Relaxed structures from a DFT study of the reaction BH3(g) → BH2* + H* (dissociative adsorption) at the two atoms of one dimer (bare Si and bare Si) on clean Si(001)-2×1, with one Sn atom just under the site

They can include metastable forms and reference structures, such as a clean host or a free molecule. Learned potentials proposed many of the starting structures, and made any amorphous part.

A slab (BH35Si111Sn), relaxed in r2SCAN+rVV10 with the first 64 atoms held:
148
Lattice="15.3748 0 0 0 15.3748 0 0 0 25" pbc="T T F"
H 1.922 0.789 6
H 5.766 0.789 6
H 9.609 0.789 6
H 13.453 0.789 6
H 1.922 3.055 6
H 5.766 3.055 6
H 9.609 3.055 6
H 13.453 3.055 6
H 1.922 4.633 6
H 5.766 4.633 6
H 9.609 4.633 6
H 13.453 4.633 6
H 1.922 6.899 6
H 5.766 6.899 6
H 9.609 6.899 6
H 13.453 6.899 6
H 1.922 8.476 6
H 5.766 8.476 6
H 9.609 8.476 6
H 13.453 8.476 6
H 1.922 10.742 6
H 5.766 10.742 6
H 9.609 10.742 6
H 13.453 10.742 6
H 1.922 12.32 6
H 5.766 12.32 6
H 9.609 12.32 6
H 13.453 12.32 6
H 1.922 14.586 6
H 5.766 14.586 6
H 9.609 14.586 6
H 13.453 14.586 6
Si 1.922 1.922 6.968
Si 5.766 1.922 6.968
Si 9.609 1.922 6.968
Si 13.453 1.922 6.968
Si 1.922 5.766 6.968
Si 5.766 5.766 6.968
Si 9.609 5.766 6.968
Si 13.453 5.766 6.968
Si 1.922 9.609 6.968
Si 5.766 9.609 6.968
Si 9.609 9.609 6.968
Si 13.453 9.609 6.968
Si 1.922 13.453 6.968
Si 5.766 13.453 6.968
Si 9.609 13.453 6.968
Si 13.453 13.453 6.968
Si 0 1.922 8.327
Si 3.844 1.922 8.327
Si 7.687 1.922 8.327
Si 11.531 1.922 8.327
Si 0 5.766 8.327
Si 3.844 5.766 8.327
Si 7.687 5.766 8.327
Si 11.531 5.766 8.327
Si 0 9.609 8.327
Si 3.844 9.609 8.327
Si 7.687 9.609 8.327
Si 11.531 9.609 8.327
Si 0 13.453 8.327
Si 3.844 13.453 8.327
Si 7.687 13.453 8.327
Si 11.531 13.453 8.327
Si 3.915 0.001 9.685
Si 7.677 0.001 9.69
Si 11.595 0 9.683
Si 15.364 -0.001 9.685
Si 3.853 3.837 9.679
Si 7.629 3.846 9.689
Si 11.553 3.839 9.675
Si 15.308 3.841 9.678
Si 3.899 7.692 9.682
Si 7.668 7.684 9.694
Si 11.579 7.689 9.688
Si 15.346 7.688 9.686
Si 3.867 11.529 9.688
Si 7.625 11.532 9.682
Si 11.554 11.535 9.677
Si 15.32 11.533 9.677
Si 1.884 3.837 10.937
Si 9.598 3.849 10.936
Si 1.94 7.69 10.937
Si 1.896 11.529 10.94
Si 9.588 11.54 10.928
Si 1.959 15.373 10.941
Si 9.646 0.007 10.952
Si 9.632 7.69 10.965
Si 5.723 3.83 11.134
Si 13.425 3.841 11.135
Si 5.78 7.701 11.145
Si 13.466 7.686 11.146
Si 13.434 11.542 11.125
Si 13.486 15.371 11.137
Si 5.801 0.004 11.151
Si 5.743 11.524 11.15
Si 1.927 1.919 12.27
Si 9.619 1.937 12.274
Si 1.864 5.763 12.252
Si 9.625 5.753 12.264
Si 1.925 9.608 12.27
Si 9.594 9.635 12.262
Si 1.926 13.45 12.267
Si 9.609 13.453 12.273
Si 13.464 1.917 12.538
Si 5.622 5.761 12.505
Si 13.47 9.628 12.528
Si 13.458 13.451 12.549
Si 5.78 1.925 12.572
Si 13.442 5.756 12.554
Si 5.783 9.611 12.581
Si 5.767 13.451 12.552
Si 3.74 1.816 13.814
Si 11.448 1.802 13.796
Si 0.106 2.024 13.802
Si 7.824 1.981 13.826
Si 0.079 5.653 13.806
Si 11.42 5.785 13.805
Si 3.649 5.877 13.786
Si 3.737 9.498 13.81
Si 11.441 9.604 13.762
Si 0.107 9.724 13.802
Si 7.838 9.764 13.818
Si 0.112 13.343 13.802
Si 7.788 13.323 13.812
Si 3.739 13.555 13.806
Si 11.432 13.564 13.808
Sn 7.716 5.588 14.002
Si 2.82 3.834 14.539
Si 0.971 7.687 14.535
Si 2.849 11.527 14.539
Si 8.701 15.324 14.507
Si 0.995 15.373 14.538
Si 10.527 3.769 14.602
Si 10.496 11.577 14.565
Si 8.555 7.824 14.908
Si 10.904 7.721 15.034
Si 0.599 3.837 15.267
Si 3.191 7.685 15.268
Si 0.626 11.533 15.269
Si 8.28 11.555 15.311
Si 3.217 15.371 15.265
Si 10.916 15.372 15.26
Si 8.38 3.582 15.519
H 8.47 7.952 16.509
B 9.861 7.855 16.773
H 9.983 8.914 17.318
H 9.819 6.84 17.405

A slab (BH35Si111Sn), relaxed in r2SCAN+rVV10 with the first 64 atoms held:
148
Lattice="15.3748 0 0 0 15.3748 0 0 0 25" pbc="T T F"
H 1.922 0.789 6
H 5.766 0.789 6
H 9.609 0.789 6
H 13.453 0.789 6
H 1.922 3.055 6
H 5.766 3.055 6
H 9.609 3.055 6
H 13.453 3.055 6
H 1.922 4.633 6
H 5.766 4.633 6
H 9.609 4.633 6
H 13.453 4.633 6
H 1.922 6.899 6
H 5.766 6.899 6
H 9.609 6.899 6
H 13.453 6.899 6
H 1.922 8.476 6
H 5.766 8.476 6
H 9.609 8.476 6
H 13.453 8.476 6
H 1.922 10.742 6
H 5.766 10.742 6
H 9.609 10.742 6
H 13.453 10.742 6
H 1.922 12.32 6
H 5.766 12.32 6
H 9.609 12.32 6
H 13.453 12.32 6
H 1.922 14.586 6
H 5.766 14.586 6
H 9.609 14.586 6
H 13.453 14.586 6
Si 1.922 1.922 6.968
Si 5.766 1.922 6.968
Si 9.609 1.922 6.968
Si 13.453 1.922 6.968
Si 1.922 5.766 6.968
Si 5.766 5.766 6.968
Si 9.609 5.766 6.968
Si 13.453 5.766 6.968
Si 1.922 9.609 6.968
Si 5.766 9.609 6.968
Si 9.609 9.609 6.968
Si 13.453 9.609 6.968
Si 1.922 13.453 6.968
Si 5.766 13.453 6.968
Si 9.609 13.453 6.968
Si 13.453 13.453 6.968
Si 0 1.922 8.327
Si 3.844 1.922 8.327
Si 7.687 1.922 8.327
Si 11.531 1.922 8.327
Si 0 5.766 8.327
Si 3.844 5.766 8.327
Si 7.687 5.766 8.327
Si 11.531 5.766 8.327
Si 0 9.609 8.327
Si 3.844 9.609 8.327
Si 7.687 9.609 8.327
Si 11.531 9.609 8.327
Si 0 13.453 8.327
Si 3.844 13.453 8.327
Si 7.687 13.453 8.327
Si 11.531 13.453 8.327
Si 3.914 0.001 9.685
Si 7.676 0.001 9.69
Si 11.596 0 9.683
Si 15.364 -0.001 9.685
Si 3.857 3.838 9.68
Si 7.629 3.846 9.69
Si 11.554 3.838 9.674
Si 15.311 3.841 9.676
Si 3.899 7.692 9.682
Si 7.662 7.684 9.693
Si 11.575 7.69 9.687
Si 15.347 7.689 9.686
Si 3.87 11.529 9.689
Si 7.626 11.532 9.683
Si 11.552 11.535 9.678
Si 15.322 11.534 9.676
Si 1.959 -0.001 10.942
Si 1.887 3.836 10.935
Si 9.6 3.844 10.936
Si 1.941 7.689 10.939
Si 1.897 11.53 10.94
Si 9.587 11.537 10.933
Si 9.646 0.006 10.951
Si 9.627 7.69 10.962
Si 5.726 3.834 11.138
Si 13.427 3.839 11.132
Si 5.777 7.701 11.147
Si 13.462 7.686 11.142
Si 13.434 11.544 11.122
Si 13.485 15.371 11.138
Si 5.799 0.006 11.151
Si 5.746 11.521 11.155
Si 1.925 1.921 12.271
Si 9.62 1.932 12.277
Si 1.867 5.761 12.252
Si 9.613 5.751 12.257
Si 1.925 9.609 12.269
Si 9.569 9.63 12.265
Si 1.925 13.45 12.267
Si 9.609 13.454 12.274
Si 13.463 1.918 12.539
Si 5.634 5.763 12.513
Si 13.452 5.756 12.547
Si 13.475 9.628 12.523
Si 5.779 1.926 12.571
Si 5.791 9.609 12.588
Si 5.765 13.453 12.55
Si 13.456 13.45 12.551
Si 11.439 9.645 13.745
Si 3.739 1.818 13.813
Si 11.448 1.798 13.8
Si 0.106 2.027 13.802
Si 7.822 1.986 13.826
Si 0.083 5.65 13.806
Si 11.426 5.743 13.788
Si 3.655 5.876 13.784
Si 3.739 9.499 13.808
Si 0.108 9.725 13.802
Si 7.837 9.718 13.844
Si 0.11 13.344 13.801
Si 7.787 13.335 13.809
Si 3.738 13.556 13.806
Si 11.431 13.568 13.813
Sn 7.731 5.657 14.013
Si 0.99 -0.001 14.538
Si 2.821 3.837 14.54
Si 0.971 7.686 14.532
Si 2.853 11.527 14.542
Si 8.702 15.332 14.51
Si 10.496 3.751 14.599
Si 10.463 11.596 14.565
Si 10.64 7.717 14.784
Si 8.339 7.854 15.185
Si 0.599 3.837 15.271
Si 3.189 7.685 15.261
Si 0.627 11.534 15.266
Si 8.255 11.554 15.292
Si 3.212 15.373 15.262
Si 10.918 15.372 15.267
Si 8.354 3.607 15.499
H 10.979 7.77 16.352
B 9.623 7.885 16.778
H 9.752 8.946 17.318
H 9.602 6.873 17.419

A slab (BH35Si111Sn), relaxed in r2SCAN+rVV10 with the first 64 atoms held:
148
Lattice="15.3748 0 0 0 15.3748 0 0 0 25" pbc="T T F"
H 1.922 0.789 6
H 5.766 0.789 6
H 9.609 0.789 6
H 13.453 0.789 6
H 1.922 3.055 6
H 5.766 3.055 6
H 9.609 3.055 6
H 13.453 3.055 6
H 1.922 4.633 6
H 5.766 4.633 6
H 9.609 4.633 6
H 13.453 4.633 6
H 1.922 6.899 6
H 5.766 6.899 6
H 9.609 6.899 6
H 13.453 6.899 6
H 1.922 8.476 6
H 5.766 8.476 6
H 9.609 8.476 6
H 13.453 8.476 6
H 1.922 10.742 6
H 5.766 10.742 6
H 9.609 10.742 6
H 13.453 10.742 6
H 1.922 12.32 6
H 5.766 12.32 6
H 9.609 12.32 6
H 13.453 12.32 6
H 1.922 14.586 6
H 5.766 14.586 6
H 9.609 14.586 6
H 13.453 14.586 6
Si 1.922 1.922 6.968
Si 5.766 1.922 6.968
Si 9.609 1.922 6.968
Si 13.453 1.922 6.968
Si 1.922 5.766 6.968
Si 5.766 5.766 6.968
Si 9.609 5.766 6.968
Si 13.453 5.766 6.968
Si 1.922 9.609 6.968
Si 5.766 9.609 6.968
Si 9.609 9.609 6.968
Si 13.453 9.609 6.968
Si 1.922 13.453 6.968
Si 5.766 13.453 6.968
Si 9.609 13.453 6.968
Si 13.453 13.453 6.968
Si 0 1.922 8.327
Si 3.844 1.922 8.327
Si 7.687 1.922 8.327
Si 11.531 1.922 8.327
Si 0 5.766 8.327
Si 3.844 5.766 8.327
Si 7.687 5.766 8.327
Si 11.531 5.766 8.327
Si 0 9.609 8.327
Si 3.844 9.609 8.327
Si 7.687 9.609 8.327
Si 11.531 9.609 8.327
Si 0 13.453 8.327
Si 3.844 13.453 8.327
Si 7.687 13.453 8.327
Si 11.531 13.453 8.327
Si 3.911 -0.001 9.683
Si 15.363 -0.001 9.683
Si 3.852 3.837 9.682
Si 7.636 3.848 9.695
Si 11.546 3.844 9.687
Si 15.301 3.842 9.683
Si 3.894 7.693 9.676
Si 7.667 7.687 9.687
Si 11.589 7.69 9.683
Si 15.347 7.689 9.683
Si 3.869 11.529 9.69
Si 7.629 11.53 9.685
Si 11.553 11.533 9.682
Si 15.321 11.532 9.678
Si 7.67 15.372 9.681
Si 11.597 15.373 9.679
Si 9.639 0.004 10.931
Si 1.881 3.835 10.938
Si 1.939 7.689 10.936
Si 9.635 7.7 10.944
Si 1.898 11.528 10.942
Si 9.586 11.54 10.942
Si 1.957 15.373 10.941
Si 9.592 3.865 10.968
Si 13.487 -0.001 11.134
Si 5.729 3.825 11.134
Si 5.776 7.702 11.128
Si 13.474 7.684 11.146
Si 13.436 11.536 11.129
Si 5.799 15.369 11.144
Si 13.419 3.846 11.151
Si 5.748 11.521 11.154
Si 1.925 1.918 12.273
Si 9.65 1.917 12.252
Si 1.861 5.763 12.251
Si 9.667 5.801 12.276
Si 1.932 9.606 12.271
Si 9.632 9.623 12.269
Si 1.933 13.451 12.266
Si 9.622 13.463 12.27
Si 13.455 1.911 12.547
Si 5.606 5.768 12.487
Si 13.47 9.621 12.532
Si 13.466 13.452 12.542
Si 5.771 1.912 12.563
Si 13.429 5.769 12.572
Si 5.785 9.598 12.577
Si 5.775 13.447 12.558
Si 3.739 1.808 13.816
Si 11.425 1.798 13.784
Si 7.838 1.871 13.775
Si 0.103 2.022 13.804
Si 0.077 5.656 13.807
Si 3.645 5.876 13.784
Si 11.412 5.887 13.837
Si 3.744 9.493 13.814
Si 11.461 9.526 13.798
Si 0.111 9.717 13.799
Si 7.838 9.741 13.817
Si 0.116 13.346 13.798
Si 7.803 13.305 13.816
Si 3.745 13.553 13.807
Si 11.446 13.561 13.801
Sn 7.683 5.708 13.994
Si 0.996 -0.001 14.541
Si 2.824 3.83 14.537
Si 0.977 7.684 14.539
Si 2.857 11.524 14.54
Si 10.553 11.541 14.539
Si 8.763 15.268 14.539
Si 8.83 7.841 14.705
Si 10.784 3.819 14.785
Si 8.466 3.617 15.201
Si 0.604 3.838 15.263
Si 3.199 7.681 15.272
Si 11.069 7.74 15.317
Si 0.632 11.53 15.257
Si 8.33 11.533 15.289
Si 3.22 15.366 15.269
Si 10.973 15.363 15.282
H 11.065 3.757 16.368
B 9.719 3.642 16.799
H 9.841 2.592 17.36
H 9.657 4.665 17.416
